Monoclinic Ca2Rh2SiGeN2 from first principles

This crystal was modelled from CaRhSiN (P4/nmm; itself a constructed crystal) by making a 2 + 2 superlattice of Si and Ge (100) planes (on the ordered crystal's own axes).

Structure relaxed by r2SCAN in our DFT code. Relaxed separately: the hybrid HSE06 (our DFT code), the machine-learned potential PET-OMat-S and the hybrid HISS (our DFT code).

Computing times, on virtual CPUs of a shared AMD EPYC server
Method | k-points | One run
r2SCAN (our DFT code) | 8×4×4 | 3.5 min on 1 CPU
r2SCAN (VASP) | 8×4×4 | not given
HLE17 (VASP) | 8×4×4 | not given
HSE06 (our DFT code) | 8×4×4 | 1.8 min on 8 CPUs
HISS (our DFT code) | 8×4×4 | 1.9 min on 8 CPUs
PET-OMat-S | n/a | under 1 s on 1 CPU
One run is the wall time to compute the 16-atom cell from scratch, at fixed geometry with those k-points, plus any analysis of its bands, orbitals and charges, which differs between methods.

HSE06 tends to make a metal's bands too wide and its moments too large, so a GGA is often nearer to measurement. HISS tends to make a metal's bands too wide and its moments too large, so a GGA is often nearer to measurement. HISS is a doubly range-separated hybrid on PBE, with exact exchange only at middle range. The density of states is a broadened average over interpolated bands, and can be 20% or more from the value at the Fermi level itself.

data_Ca2Rh2SiGeN2
_symmetry_space_group_name_H-M 'P21/m'
_symmetry_Int_Tables_number 11
_cell_length_a 7.785
_cell_length_b 3.894
_cell_length_c 8.482
_cell_angle_alpha 90
_cell_angle_beta 90.05
_cell_angle_gamma 90
loop_
_atom_site_label
_atom_site_fract_x
_atom_site_fract_y
_atom_site_fract_z
N1 0.3693 0.25 0.6283
N2 0.12 0.75 0.3578
Ge1 0.3721 0.25 0.8395
Si1 0.122 0.75 0.1595
Ca1 0.3745 0.25 0.3597
Ca2 0.875 0.25 0.3662
Rh1 0.1215 0.25 0.005
Rh2 0.3711 0.75 0.0053

Formation energy (eV/atom): r2SCAN gives −1.008, HSE06 gives −0.968, PET-OMat-S gives −0.906
Volume per atom (Å³): r2SCAN gives 16.07, HSE06 gives 16.06, PET-OMat-S gives 16.44, HISS gives 15.93
Bulk modulus (GPa): PET-OMat-S gives 110
Density of states within 0.4 eV of E_F (states/eV per atom): r2SCAN gives 0.19, HSE06 gives 0.14, HISS gives 0.12

It has no band gap in r2SCAN. It has none in HSE06 or HISS either.

At 0 K, PET-OMat-S finds no imaginary vibration in a supercell of 32 atoms.